Relaxed structures from a DFT study of an adlayer of CH2CHCH2 on Si-terminated MnP-type RhSi(011) (axes b < a < c)

They can include metastable forms and reference structures, such as a clean host or a free molecule. Learned potentials proposed many of the starting structures, and made any amorphous part.

A slab (C12H20Rh48Si48), relaxed in rev-vdW-DF2 with the first 48 atoms held:
128
Lattice="13.2151 0 0 -5.5688 11.9845 0 0 0 25" pbc="T T F"
Si 12.645 1.027 6
Si 5.431 1.414 6
Si 7.949 4.023 6
Si 0.735 4.41 6
Si 3.253 7.019 6
Si 9.255 7.406 6
Si -1.443 10.016 6
Si 4.559 10.403 6
Rh 10.353 0.718 6.726
Rh 1.421 2.201 6.726
Rh 5.657 3.714 6.726
Rh 9.94 5.197 6.726
Rh 0.961 6.71 6.726
Rh 5.244 8.194 6.726
Rh -3.735 9.707 6.726
Rh 0.548 11.19 6.726
Rh 3.475 0.243 6.992
Rh 7.711 1.756 6.992
Rh -1.221 3.239 6.992
Rh 3.015 4.752 6.992
Rh 7.298 6.235 6.992
Rh -1.681 7.748 6.992
Rh 2.602 9.231 6.992
Rh 6.838 10.744 6.992
Si 3.701 2.543 7.718
Si 9.702 2.93 7.718
Si -0.995 5.539 7.718
Si 5.006 5.926 7.718
Si 7.524 8.535 7.718
Si 0.31 8.922 7.718
Si 2.828 11.531 7.718
Si -4.386 11.918 7.718
Si 0.161 2.173 8.795
Si 6.162 2.559 8.795
Si 8.68 5.169 8.795
Si 1.466 5.556 8.795
Si 3.984 8.165 8.795
Si -3.23 8.552 8.795
Si -0.712 11.161 8.795
Si 5.289 11.548 8.795
Rh 6.848 0.35 9.521
Rh 11.084 1.863 9.521
Rh 2.152 3.346 9.521
Rh 6.388 4.859 9.521
Rh -2.544 6.343 9.521
Rh 1.692 7.856 9.521
Rh 5.975 9.339 9.521
Rh -3.004 10.852 9.521
Rh 4.245 1.405 9.708
Rh 8.441 2.944 9.708
Rh 8.068 7.397 9.708
Rh -0.951 8.936 9.708
Rh -0.449 4.407 9.754
Rh 3.749 5.944 9.754
Rh 3.374 10.399 9.754
Rh 7.572 11.936 9.754
Si 9.098 0.737 10.455
Si 1.967 1.071 10.455
Si 4.436 3.709 10.484
Si 10.45 4.088 10.484
Si -0.294 6.729 10.455
Si 5.791 7.063 10.455
Si 8.259 9.701 10.484
Si 1.058 10.08 10.484
Si 5.649 0.419 11.721
Si 11.601 0.754 11.699
Si 0.928 3.349 11.699
Si 6.955 3.801 11.72
Si 9.472 6.411 11.721
Si 2.209 6.747 11.699
Si 4.751 9.341 11.698
Si -2.436 9.793 11.721
Rh 3.306 0.159 12.167
Rh 7.707 1.567 12.168
Rh -1.423 3.113 12.185
Rh 2.986 4.516 12.185
Rh 7.129 6.152 12.167
Rh -1.685 7.559 12.168
Rh 2.401 9.105 12.185
Rh 6.809 10.508 12.185
Rh 0.624 1.067 12.424
Rh 0.268 5.509 12.425
Rh 4.447 7.059 12.424
Rh 4.092 11.501 12.425
Rh 5.01 2.609 12.465
Rh 9.21 4.144 12.464
Rh 8.833 8.601 12.465
Rh -0.182 10.137 12.465
Si 9.86 1.932 13.226
Si 2.729 2.265 13.226
Si 5.221 4.92 13.246
Si -1.997 5.31 13.246
Si 0.468 7.924 13.226
Si 6.552 8.258 13.226
Si -4.171 10.913 13.246
Si 1.826 11.302 13.246
C 0.955 1.107 14.711
C 0.165 5.826 14.71
C 4.778 7.099 14.711
C 3.989 11.819 14.711
H -0.08 1.438 14.853
H 0.903 5.027 14.854
H 3.743 7.43 14.853
H 4.726 11.02 14.854
C 10.033 1.216 15.013
C 2.007 2.119 15.013
C -1.261 5.463 15.032
C 5.053 5.653 15.032
C 0.639 7.207 15.013
C 5.83 8.113 15.012
C 2.562 11.458 15.032
C -4.341 11.645 15.032
H 11.09 1.247 15.317
H 1.59 3.091 15.318
H 1.696 7.239 15.319
H 5.411 9.085 15.315
H -1.335 4.478 15.52
H 4.193 5.171 15.524
H 2.487 10.475 15.523
H 8.013 11.163 15.522
H 7.616 0.238 15.634
H 5.963 5.509 15.633
H -1.776 6.225 15.636
H -3.431 11.499 15.634
H 2.764 1.788 15.741
H 9.415 1.763 15.741
H 0.019 7.753 15.741
H 6.586 7.784 15.742

A slab (C12H20Rh48Si48), relaxed in rev-vdW-DF2 with the first 48 atoms held:
128
Lattice="13.2151 0 0 -5.5688 11.9845 0 0 0 25" pbc="T T F"
Si 12.645 1.027 6
Si 5.431 1.414 6
Si 7.949 4.023 6
Si 0.735 4.41 6
Si 3.253 7.019 6
Si 9.255 7.406 6
Si -1.443 10.016 6
Si 4.559 10.403 6
Rh 10.353 0.718 6.726
Rh 1.421 2.201 6.726
Rh 5.657 3.714 6.726
Rh 9.94 5.197 6.726
Rh 0.961 6.71 6.726
Rh 5.244 8.194 6.726
Rh -3.735 9.707 6.726
Rh 0.548 11.19 6.726
Rh 3.475 0.243 6.992
Rh 7.711 1.756 6.992
Rh -1.221 3.239 6.992
Rh 3.015 4.752 6.992
Rh 7.298 6.235 6.992
Rh -1.681 7.748 6.992
Rh 2.602 9.231 6.992
Rh 6.838 10.744 6.992
Si 3.701 2.543 7.718
Si 9.702 2.93 7.718
Si -0.995 5.539 7.718
Si 5.006 5.926 7.718
Si 7.524 8.535 7.718
Si 0.31 8.922 7.718
Si 2.828 11.531 7.718
Si -4.386 11.918 7.718
Si 0.161 2.173 8.795
Si 6.162 2.559 8.795
Si 8.68 5.169 8.795
Si 1.466 5.556 8.795
Si 3.984 8.165 8.795
Si -3.23 8.552 8.795
Si -0.712 11.161 8.795
Si 5.289 11.548 8.795
Rh 6.848 0.35 9.521
Rh 11.084 1.863 9.521
Rh 2.152 3.346 9.521
Rh 6.388 4.859 9.521
Rh -2.544 6.343 9.521
Rh 1.692 7.856 9.521
Rh 5.975 9.339 9.521
Rh -3.004 10.852 9.521
Rh 4.243 1.4 9.705
Rh 8.442 2.935 9.704
Rh -0.463 4.385 9.716
Rh 8.055 7.394 9.733
Rh -0.954 8.917 9.743
Rh 3.376 10.396 9.742
Rh 7.57 11.933 9.745
Rh 3.751 5.94 9.751
Si 9.108 0.726 10.453
Si 1.963 1.073 10.451
Si 4.415 3.706 10.472
Si 10.467 4.078 10.472
Si -0.283 6.712 10.479
Si 5.751 7.078 10.529
Si 8.253 9.699 10.479
Si 1.074 10.072 10.457
Si 6.999 3.763 11.646
Si 5.651 0.425 11.711
Si 11.604 0.756 11.697
Si 0.943 3.374 11.703
Si 9.472 6.395 11.698
Si 2.259 6.761 11.703
Si 4.763 9.32 11.672
Si -2.438 9.798 11.706
Rh 3.311 0.158 12.166
Rh 7.716 1.548 12.156
Rh -1.402 3.114 12.204
Rh 2.991 4.528 12.228
Rh 7.124 6.149 12.24
Rh 2.4 9.116 12.178
Rh 6.824 10.515 12.183
Rh -1.709 7.572 12.287
Rh 0.629 1.075 12.419
Rh 9.218 4.12 12.429
Rh 0.293 5.561 12.393
Rh -0.177 10.135 12.412
Rh 4.099 11.487 12.422
Rh 5.006 2.604 12.46
Rh 8.841 8.596 12.462
Rh 4.474 7.1 12.595
Si 5.246 4.897 13.029
Si 9.867 1.916 13.222
Si 2.722 2.259 13.221
Si -1.972 5.266 13.245
Si 0.531 7.907 13.229
Si -4.172 10.923 13.24
Si 1.828 11.298 13.241
Si 6.598 8.322 13.282
C -1.666 7.501 14.556
H 3.844 8.867 14.621
C 0.958 1.115 14.708
C 3.968 11.819 14.715
H -0.085 1.432 14.824
C 4.502 8.017 14.835
H -2.375 8.306 14.781
C -2.163 6.118 14.944
H 2.838 6.644 14.883
H 4.693 11.011 14.871
C 10.03 1.21 15.011
C 1.99 2.146 15.004
C 3.918 6.773 14.964
C -0.234 7.835 14.98
C 2.532 11.486 15.034
C -4.324 11.659 15.03
C 5.941 8.32 15.097
H 1.557 3.129 15.248
H 9.979 6.126 15.199
H 11.089 1.231 15.311
H 4.471 5.952 15.427
H -0.17 8.827 15.46
H -5.173 11.172 15.536
H 7.594 0.293 15.606
H 6.093 9.279 15.614
H 2.437 10.523 15.562
H -3.403 11.523 15.619
H 9.422 1.768 15.74
H 0.198 7.08 15.655
H 6.443 7.516 15.656
H 2.735 1.851 15.759
H -1.598 5.66 15.774

A slab (C12H20Rh48Si48), relaxed in rev-vdW-DF2 with the first 48 atoms held:
128
Lattice="13.2151 0 0 -5.5688 11.9845 0 0 0 25" pbc="T T F"
Si 12.645 1.027 6
Si 5.431 1.414 6
Si 7.949 4.023 6
Si 0.735 4.41 6
Si 3.253 7.019 6
Si 9.255 7.406 6
Si -1.443 10.016 6
Si 4.559 10.403 6
Rh 10.353 0.718 6.726
Rh 1.421 2.201 6.726
Rh 5.657 3.714 6.726
Rh 9.94 5.197 6.726
Rh 0.961 6.71 6.726
Rh 5.244 8.194 6.726
Rh -3.735 9.707 6.726
Rh 0.548 11.19 6.726
Rh 3.475 0.243 6.992
Rh 7.711 1.756 6.992
Rh -1.221 3.239 6.992
Rh 3.015 4.752 6.992
Rh 7.298 6.235 6.992
Rh -1.681 7.748 6.992
Rh 2.602 9.231 6.992
Rh 6.838 10.744 6.992
Si 3.701 2.543 7.718
Si 9.702 2.93 7.718
Si -0.995 5.539 7.718
Si 5.006 5.926 7.718
Si 7.524 8.535 7.718
Si 0.31 8.922 7.718
Si 2.828 11.531 7.718
Si -4.386 11.918 7.718
Si 0.161 2.173 8.795
Si 6.162 2.559 8.795
Si 8.68 5.169 8.795
Si 1.466 5.556 8.795
Si 3.984 8.165 8.795
Si -3.23 8.552 8.795
Si -0.712 11.161 8.795
Si 5.289 11.548 8.795
Rh 6.848 0.35 9.521
Rh 11.084 1.863 9.521
Rh 2.152 3.346 9.521
Rh 6.388 4.859 9.521
Rh -2.544 6.343 9.521
Rh 1.692 7.856 9.521
Rh 5.975 9.339 9.521
Rh -3.004 10.852 9.521
Rh 4.243 1.404 9.707
Rh 8.438 2.941 9.703
Rh -0.464 4.385 9.715
Rh 8.069 7.398 9.707
Rh -0.957 8.919 9.746
Rh 3.378 10.398 9.748
Rh 3.749 5.942 9.752
Rh 7.572 11.933 9.753
Si 9.099 0.736 10.454
Si 1.965 1.073 10.459
Si 4.432 3.707 10.483
Si 10.464 4.079 10.47
Si -0.295 6.715 10.476
Si 5.79 7.063 10.453
Si 8.258 9.699 10.487
Si 1.075 10.072 10.461
Si 5.646 0.433 11.719
Si 11.602 0.761 11.705
Si 0.928 3.371 11.706
Si 6.948 3.796 11.714
Si 9.478 6.405 11.696
Si 2.216 6.748 11.694
Si 4.753 9.341 11.694
Si -2.445 9.802 11.711
Rh 3.309 0.164 12.172
Rh 7.702 1.566 12.16
Rh -1.413 3.118 12.208
Rh 2.984 4.527 12.187
Rh 7.131 6.148 12.162
Rh 2.405 9.107 12.184
Rh 6.81 10.508 12.192
Rh -1.713 7.58 12.299
Rh 0.626 1.075 12.427
Rh 9.204 4.13 12.419
Rh 0.274 5.557 12.388
Rh 4.453 7.059 12.423
Rh -0.178 10.135 12.415
Rh 4.091 11.503 12.425
Rh 5.001 2.616 12.471
Rh 8.83 8.604 12.47
Si 9.854 1.932 13.22
Si 2.721 2.274 13.227
Si 5.23 4.924 13.249
Si -1.99 5.269 13.248
Si 0.533 7.908 13.23
Si 6.549 8.25 13.226
Si -4.175 10.922 13.248
Si 1.822 11.298 13.236
C -1.654 7.497 14.563
C 0.954 1.115 14.717
C 4.775 7.091 14.724
C 3.966 11.831 14.71
H -0.092 1.422 14.835
H 3.733 7.415 14.837
H -2.341 8.321 14.794
C -2.184 6.125 14.946
H 4.704 11.034 14.86
C 10.006 1.23 15.012
C 1.976 2.155 15.009
C 5.053 5.649 15.04
C -0.212 7.793 14.983
C 5.819 8.11 15.016
C 2.538 11.468 15.026
C -4.315 11.661 15.039
H 1.534 3.135 15.247
H 9.953 6.155 15.18
H 11.06 1.265 15.328
H 5.397 9.084 15.307
H 4.191 5.159 15.519
H -0.126 8.76 15.506
H 2.465 10.487 15.522
H 7.589 0.251 15.621
H 5.962 5.503 15.643
H 0.218 7 15.616
H -5.155 11.169 15.554
H -3.387 11.533 15.616
H 9.38 1.779 15.731
H 6.577 7.792 15.748
H 2.722 1.87 15.767
H -1.644 5.659 15.786

A slab (C12H20Rh48Si48), relaxed in rev-vdW-DF2 with the first 48 atoms held:
128
Lattice="13.2151 0 0 -5.5688 11.9845 0 0 0 25" pbc="T T F"
Si 12.645 1.027 6
Si 5.431 1.414 6
Si 7.949 4.023 6
Si 0.735 4.41 6
Si 3.253 7.019 6
Si 9.255 7.406 6
Si -1.443 10.016 6
Si 4.559 10.403 6
Rh 10.353 0.718 6.726
Rh 1.421 2.201 6.726
Rh 5.657 3.714 6.726
Rh 9.94 5.197 6.726
Rh 0.961 6.71 6.726
Rh 5.244 8.194 6.726
Rh -3.735 9.707 6.726
Rh 0.548 11.19 6.726
Rh 3.475 0.243 6.992
Rh 7.711 1.756 6.992
Rh -1.221 3.239 6.992
Rh 3.015 4.752 6.992
Rh 7.298 6.235 6.992
Rh -1.681 7.748 6.992
Rh 2.602 9.231 6.992
Rh 6.838 10.744 6.992
Si 3.701 2.543 7.718
Si 9.702 2.93 7.718
Si -0.995 5.539 7.718
Si 5.006 5.926 7.718
Si 7.524 8.535 7.718
Si 0.31 8.922 7.718
Si 2.828 11.531 7.718
Si -4.386 11.918 7.718
Si 0.161 2.173 8.795
Si 6.162 2.559 8.795
Si 8.68 5.169 8.795
Si 1.466 5.556 8.795
Si 3.984 8.165 8.795
Si -3.23 8.552 8.795
Si -0.712 11.161 8.795
Si 5.289 11.548 8.795
Rh 6.848 0.35 9.521
Rh 11.084 1.863 9.521
Rh 2.152 3.346 9.521
Rh 6.388 4.859 9.521
Rh -2.544 6.343 9.521
Rh 1.692 7.856 9.521
Rh 5.975 9.339 9.521
Rh -3.004 10.852 9.521
Rh 4.23 1.397 9.731
Rh 8.447 2.933 9.705
Rh 3.747 5.94 9.74
Rh 8.053 7.389 9.731
Rh -0.944 8.925 9.705
Rh 7.57 11.932 9.74
Rh -0.448 4.407 9.752
Rh 3.375 10.399 9.752
Si 9.122 0.724 10.458
Si 1.922 1.089 10.522
Si 4.413 3.708 10.46
Si 10.458 4.084 10.482
Si -0.27 6.716 10.458
Si 5.745 7.081 10.522
Si 8.236 9.7 10.46
Si 1.066 10.076 10.482
Si 7.019 3.765 11.642
Si -2.373 9.757 11.642
Si 5.644 0.405 11.71
Si 11.648 0.772 11.713
Si 0.954 3.337 11.684
Si 9.468 6.397 11.71
Si 2.257 6.764 11.713
Si 4.777 9.329 11.684
Rh 7.719 1.543 12.148
Rh -1.673 7.535 12.148
Rh 3.304 0.155 12.237
Rh -1.415 3.121 12.192
Rh 3.008 4.533 12.216
Rh 7.127 6.147 12.237
Rh 2.409 9.114 12.192
Rh 6.831 10.525 12.216
Rh 5.025 2.594 12.441
Rh 0.295 5.513 12.44
Rh 8.848 8.586 12.441
Rh 4.118 11.505 12.44
Rh 9.224 4.137 12.466
Rh -0.168 10.129 12.466
Rh 0.664 1.106 12.592
Rh 4.487 7.098 12.592
Si 5.252 4.891 13
Si -4.14 10.884 13
Si 9.861 1.927 13.223
Si -1.981 5.315 13.245
Si 0.469 7.919 13.223
Si 1.842 11.307 13.245
Si 2.779 2.323 13.27
Si 6.602 8.315 13.269
H -0.016 2.721 14.709
H 3.807 8.713 14.709
C 0.132 5.886 14.768
C 3.955 11.878 14.767
H 12.46 0.356 14.944
C 0.73 1.934 14.869
H 0.912 5.133 14.932
H 3.068 6.348 14.944
C 4.553 7.926 14.869
H 4.736 11.126 14.932
C 0.297 0.626 14.98
C 4.121 6.618 14.98
C 2.543 11.45 15.05
C 9.899 1.309 15.05
C 2.147 2.353 15.091
C -1.28 5.459 15.05
C 0.507 7.301 15.051
C 5.97 8.345 15.091
H 4.793 5.866 15.403
H -4.6 11.858 15.403
H 10.896 1.434 15.492
H -1.333 4.462 15.516
H 1.505 7.426 15.492
H 2.49 10.454 15.515
H 2.242 3.346 15.553
H 6.065 9.339 15.553
H 7.556 0.194 15.66
H 2.711 1.618 15.685
H 9.158 1.851 15.656
H -1.837 6.187 15.659
H 6.535 7.611 15.685
H -0.234 7.844 15.656

A slab (C18H30Rh48Si48), relaxed in rev-vdW-DF2 with the first 48 atoms held:
144
Lattice="13.2151 0 0 -5.5688 11.9845 0 0 0 25" pbc="T T F"
Si 12.645 1.027 6
Si 5.431 1.414 6
Si 7.949 4.023 6
Si 0.735 4.41 6
Si 3.253 7.019 6
Si 9.255 7.406 6
Si -1.443 10.016 6
Si 4.559 10.403 6
Rh 10.353 0.718 6.726
Rh 1.421 2.201 6.726
Rh 5.657 3.714 6.726
Rh 9.94 5.197 6.726
Rh 0.961 6.71 6.726
Rh 5.244 8.194 6.726
Rh -3.735 9.707 6.726
Rh 0.548 11.19 6.726
Rh 3.475 0.243 6.992
Rh 7.711 1.756 6.992
Rh -1.221 3.239 6.992
Rh 3.015 4.752 6.992
Rh 7.298 6.235 6.992
Rh -1.681 7.748 6.992
Rh 2.602 9.231 6.992
Rh 6.838 10.744 6.992
Si 3.701 2.543 7.718
Si 9.702 2.93 7.718
Si -0.995 5.539 7.718
Si 5.006 5.926 7.718
Si 7.524 8.535 7.718
Si 0.31 8.922 7.718
Si 2.828 11.531 7.718
Si -4.386 11.918 7.718
Si 0.161 2.173 8.795
Si 6.162 2.559 8.795
Si 8.68 5.169 8.795
Si 1.466 5.556 8.795
Si 3.984 8.165 8.795
Si -3.23 8.552 8.795
Si -0.712 11.161 8.795
Si 5.289 11.548 8.795
Rh 6.848 0.35 9.521
Rh 11.084 1.863 9.521
Rh 2.152 3.346 9.521
Rh 6.388 4.859 9.521
Rh -2.544 6.343 9.521
Rh 1.692 7.856 9.521
Rh 5.975 9.339 9.521
Rh -3.004 10.852 9.521
Rh 4.235 1.397 9.721
Rh -0.448 4.41 9.722
Rh 3.738 5.932 9.701
Rh 8.066 7.401 9.744
Rh 3.371 10.406 9.725
Rh 7.565 11.921 9.696
Rh 8.45 2.955 9.765
Rh -0.948 8.94 9.754
Si 9.145 0.695 10.545
Si 1.948 1.079 10.465
Si 4.423 3.715 10.472
Si 10.476 4.081 10.458
Si -0.258 6.696 10.523
Si 5.782 7.062 10.471
Si 8.264 9.69 10.518
Si 1.083 10.069 10.456
Si 4.756 9.459 11.64
Si 5.601 0.425 11.699
Si 11.6 0.807 11.707
Si 0.953 3.446 11.68
Si 6.891 3.829 11.729
Si 9.422 6.437 11.716
Si 2.23 6.813 11.697
Si -2.545 9.779 11.7
Rh 3.268 0.185 12.226
Rh 7.686 1.562 12.188
Rh -1.411 3.17 12.164
Rh 3.028 4.602 12.165
Rh -1.709 7.533 12.201
Rh 2.407 9.177 12.174
Rh 6.853 10.605 12.153
Rh 7.081 6.189 12.258
Rh 0.643 1.174 12.379
Rh 9.138 4.129 12.441
Rh 4.476 7.157 12.371
Rh -0.29 10.085 12.412
Rh 4.964 2.615 12.454
Rh 0.323 5.609 12.56
Rh 8.758 8.573 12.653
Rh 4.13 11.573 12.679
Si 9.897 1.987 13.247
Si -1.976 5.284 13.219
Si 0.515 7.966 13.245
Si 1.786 11.309 13.203
Si 2.647 2.359 13.251
Si 5.167 4.965 13.298
Si 6.376 8.446 13.261
Si -4.226 11.037 13.272
H -2.523 8.781 14.57
C 0.016 10.106 14.679
H 6.458 2.572 14.81
C 9.525 4.143 14.757
H 9.122 6.926 14.839
C -3.574 9.014 14.77
C 8.76 7.945 14.909
H 3.545 9.529 14.907
C 4.533 10.001 14.923
H -1.029 10.385 14.854
C 9.668 2.673 15.04
H 8.539 4.58 14.958
C 0.372 8.68 15.033
C 5.696 9.089 14.999
C 1.016 11.175 14.971
C 4.601 11.375 15.011
C 2.187 2.773 15.109
H 0.046 3.227 15.133
C 10.712 5.003 15.052
C -3.898 10.446 15.08
H 6.102 0.156 15.177
C 1.036 3.696 15.168
C 1.103 5.051 15.179
C 5.368 5.134 15.214
H 2.064 5.57 15.219
H 5.57 11.853 15.183
H 0.209 5.657 15.334
H 6.255 5.784 15.346
H 3.724 11.937 15.334
H 8.737 2.246 15.445
H 3.099 3.207 15.545
H 4.512 5.766 15.522
H 7.827 8.071 15.453
H 6.535 9.613 15.48
H 1.965 1.815 15.606
H -1.716 4.464 15.599
H -2.729 5.934 15.588
H -0.443 8.172 15.575
H 5.431 8.205 15.603
H 1.303 8.6 15.617
H -3.065 10.983 15.56
H 10.509 2.448 15.716
H -4.799 10.551 15.704
C 6.051 2.773 15.81
H 1.726 10.924 15.776
C 5.482 3.943 16.116
H 6.123 1.974 16.551
H 5.084 4.073 17.131

A slab (C18H30Rh48Si48), relaxed in rev-vdW-DF2 with the first 48 atoms held:
144
Lattice="13.2151 0 0 -5.5688 11.9845 0 0 0 25" pbc="T T F"
Si 12.645 1.027 6
Si 5.431 1.414 6
Si 7.949 4.023 6
Si 0.735 4.41 6
Si 3.253 7.019 6
Si 9.255 7.406 6
Si -1.443 10.016 6
Si 4.559 10.403 6
Rh 10.353 0.718 6.726
Rh 1.421 2.201 6.726
Rh 5.657 3.714 6.726
Rh 9.94 5.197 6.726
Rh 0.961 6.71 6.726
Rh 5.244 8.194 6.726
Rh -3.735 9.707 6.726
Rh 0.548 11.19 6.726
Rh 3.475 0.243 6.992
Rh 7.711 1.756 6.992
Rh -1.221 3.239 6.992
Rh 3.015 4.752 6.992
Rh 7.298 6.235 6.992
Rh -1.681 7.748 6.992
Rh 2.602 9.231 6.992
Rh 6.838 10.744 6.992
Si 3.701 2.543 7.718
Si 9.702 2.93 7.718
Si -0.995 5.539 7.718
Si 5.006 5.926 7.718
Si 7.524 8.535 7.718
Si 0.31 8.922 7.718
Si 2.828 11.531 7.718
Si -4.386 11.918 7.718
Si 0.161 2.173 8.795
Si 6.162 2.559 8.795
Si 8.68 5.169 8.795
Si 1.466 5.556 8.795
Si 3.984 8.165 8.795
Si -3.23 8.552 8.795
Si -0.712 11.161 8.795
Si 5.289 11.548 8.795
Rh 6.848 0.35 9.521
Rh 11.084 1.863 9.521
Rh 2.152 3.346 9.521
Rh 6.388 4.859 9.521
Rh -2.544 6.343 9.521
Rh 1.692 7.856 9.521
Rh 5.975 9.339 9.521
Rh -3.004 10.852 9.521
Rh 4.234 1.394 9.717
Rh 3.744 5.919 9.701
Rh 8.059 7.386 9.715
Rh -0.948 8.929 9.723
Rh 3.374 10.401 9.746
Rh 7.563 11.925 9.71
Rh 8.459 2.97 9.754
Rh -0.454 4.414 9.768
Si 5.762 7.076 10.448
Si 9.103 0.742 10.454
Si 1.938 1.078 10.485
Si 4.449 3.668 10.493
Si 10.466 4.077 10.549
Si -0.261 6.706 10.526
Si 8.248 9.715 10.456
Si 1.05 10.078 10.495
Si 5.639 0.448 11.709
Si 11.644 0.816 11.701
Si 0.902 3.396 11.7
Si 6.976 3.738 11.655
Si 9.489 6.387 11.673
Si 2.206 6.77 11.659
Si 4.789 9.364 11.684
Si -2.436 9.822 11.709
Rh 2.99 4.532 12.137
Rh 3.303 0.199 12.213
Rh 7.724 1.524 12.194
Rh 7.104 6.152 12.189
Rh -1.643 7.6 12.213
Rh 2.421 9.135 12.176
Rh 6.856 10.558 12.183
Rh -1.431 3.16 12.291
Rh 4.477 7.133 12.396
Rh 8.832 8.567 12.386
Rh 4.13 11.501 12.405
Rh 0.673 1.128 12.453
Rh -0.184 10.162 12.498
Rh 9.155 4.12 12.62
Rh 0.306 5.543 12.613
Rh 5.011 2.613 12.661
Si 5.158 4.969 12.947
Si 9.902 1.887 13.25
Si 6.552 8.324 13.233
Si 1.866 11.284 13.242
Si 2.651 2.312 13.283
Si -1.987 5.422 13.286
Si 0.538 7.994 13.277
Si -4.18 10.9 13.265
H 2.336 5.768 14.493
H 7.63 5.661 14.623
H 5.175 0.627 14.716
H 0.814 3.831 14.745
C 8.069 4.661 14.664
C 1.278 5.945 14.717
C 4.054 11.712 14.685
C 5.454 1.679 14.811
H 7.377 3.829 14.802
C 0.438 4.846 14.848
H 4.783 10.9 14.791
C 10.114 1.095 15.013
H 6.515 1.882 14.956
C 9.416 4.528 14.952
C 10.373 5.667 15.008
H 9.852 6.637 14.958
C 2.633 11.359 15.027
C 4.52 2.648 15.111
C 0.89 7.349 15.063
H 11.19 1.117 15.248
C 3.038 2.451 15.177
C 6.302 8.37 15.167
C -3.88 10.646 15.177
H 9.789 3.573 15.326
H 4.114 8.31 15.311
H 4.891 3.633 15.41
H -0.491 4.942 15.404
H -1.942 8.645 15.373
H -4.319 9.673 15.444
H 6.348 9.432 15.463
H 2.554 10.353 15.468
C -2.437 10.711 15.505
C 5.019 7.739 15.557
H 1.69 7.904 15.576
H 7.166 7.854 15.622
C -1.594 9.666 15.552
H 7.718 0.109 15.691
H 2.746 1.529 15.699
H 2.548 3.302 15.666
H -0.026 7.379 15.671
H -4.455 11.44 15.684
H -2.021 11.706 15.68
H 9.539 1.586 15.816
H -0.538 9.802 15.794
H -2.207 5.649 15.906
C 4.881 6.524 16.115
H 3.898 6.111 16.347
H 5.753 5.924 16.393

A slab (C18H30Rh48Si48), relaxed in rev-vdW-DF2 with the first 48 atoms held:
144
Lattice="13.2151 0 0 -5.5688 11.9845 0 0 0 25" pbc="T T F"
Si 12.645 1.027 6
Si 5.431 1.414 6
Si 7.949 4.023 6
Si 0.735 4.41 6
Si 3.253 7.019 6
Si 9.255 7.406 6
Si -1.443 10.016 6
Si 4.559 10.403 6
Rh 10.353 0.718 6.726
Rh 1.421 2.201 6.726
Rh 5.657 3.714 6.726
Rh 9.94 5.197 6.726
Rh 0.961 6.71 6.726
Rh 5.244 8.194 6.726
Rh -3.735 9.707 6.726
Rh 0.548 11.19 6.726
Rh 3.475 0.243 6.992
Rh 7.711 1.756 6.992
Rh -1.221 3.239 6.992
Rh 3.015 4.752 6.992
Rh 7.298 6.235 6.992
Rh -1.681 7.748 6.992
Rh 2.602 9.231 6.992
Rh 6.838 10.744 6.992
Si 3.701 2.543 7.718
Si 9.702 2.93 7.718
Si -0.995 5.539 7.718
Si 5.006 5.926 7.718
Si 7.524 8.535 7.718
Si 0.31 8.922 7.718
Si 2.828 11.531 7.718
Si -4.386 11.918 7.718
Si 0.161 2.173 8.795
Si 6.162 2.559 8.795
Si 8.68 5.169 8.795
Si 1.466 5.556 8.795
Si 3.984 8.165 8.795
Si -3.23 8.552 8.795
Si -0.712 11.161 8.795
Si 5.289 11.548 8.795
Rh 6.848 0.35 9.521
Rh 11.084 1.863 9.521
Rh 2.152 3.346 9.521
Rh 6.388 4.859 9.521
Rh -2.544 6.343 9.521
Rh 1.692 7.856 9.521
Rh 5.975 9.339 9.521
Rh -3.004 10.852 9.521
Rh 4.237 1.396 9.714
Rh -0.448 4.411 9.722
Rh 3.737 5.93 9.697
Rh 8.06 7.388 9.714
Rh 3.376 10.403 9.722
Rh 7.56 11.923 9.697
Rh 8.446 2.95 9.758
Rh -0.946 8.942 9.758
Si 9.138 0.698 10.538
Si 1.949 1.08 10.461
Si 4.423 3.712 10.475
Si 10.481 4.076 10.457
Si -0.253 6.691 10.537
Si 5.771 7.072 10.461
Si 8.246 9.705 10.474
Si 1.089 10.068 10.457
Si 5.614 0.432 11.709
Si 11.617 0.821 11.707
Si 0.95 3.452 11.674
Si 6.883 3.815 11.729
Si 9.437 6.423 11.708
Si 2.225 6.813 11.707
Si 4.774 9.445 11.675
Si -2.509 9.808 11.728
Rh 3.278 0.199 12.216
Rh 7.687 1.562 12.204
Rh -1.403 3.183 12.176
Rh 3.028 4.606 12.159
Rh 7.102 6.192 12.215
Rh -1.705 7.554 12.204
Rh 2.42 9.176 12.175
Rh 6.851 10.598 12.158
Rh 0.658 1.158 12.374
Rh 9.127 4.105 12.421
Rh 4.481 7.151 12.374
Rh -0.265 10.098 12.421
Rh 4.959 2.618 12.463
Rh 8.783 8.61 12.461
Rh 0.316 5.607 12.609
Rh 4.139 11.599 12.609
Si 2.628 2.377 13.249
Si -2.01 5.308 13.216
Si 6.453 8.369 13.249
Si 1.813 11.3 13.216
Si 9.91 1.982 13.252
Si 5.173 4.969 13.292
Si 0.518 7.974 13.251
Si -4.218 10.96 13.292
C 9.443 4.111 14.71
C 0.052 10.103 14.71
H 6.619 2.586 14.919
H 8.39 4.383 14.852
H -2.765 8.582 14.899
H -1.001 10.375 14.853
C 9.788 2.685 15.046
C 10.444 5.174 14.993
C 0.398 8.677 15.046
C 1.053 11.167 14.993
C 2.117 2.9 15.075
H -0.034 3.321 15.08
C 0.952 3.802 15.096
C 0.995 5.165 15.102
C 5.949 8.894 15.077
H 3.797 9.309 15.083
C 4.782 9.793 15.1
C 4.82 11.156 15.106
H 6.148 0.152 15.201
C 5.418 5.108 15.208
H 1.951 5.691 15.175
H 9.971 6.143 15.201
C -3.982 11.096 15.21
H 5.773 11.686 15.18
H 6.388 5.63 15.314
H 0.096 5.743 15.321
H -3.026 11.64 15.323
H 3.919 11.731 15.323
H 3.017 3.377 15.489
H 4.656 5.84 15.535
H 6.85 9.375 15.486
H -4.762 11.809 15.537
H 1.911 1.973 15.632
H 8.969 2.185 15.588
H 10.727 2.589 15.615
H 5.748 7.968 15.637
H -0.419 8.177 15.59
H 1.338 8.582 15.612
C 6.031 2.741 15.832
H -2.046 4.92 15.783
C -3.338 8.733 15.821
H 1.778 10.912 15.783
C 5.386 3.888 16.074
C -3.988 9.875 16.074
H 5.986 1.914 16.544
H -3.363 7.907 16.535
H 4.801 3.965 16.999
H -4.557 9.946 17.01
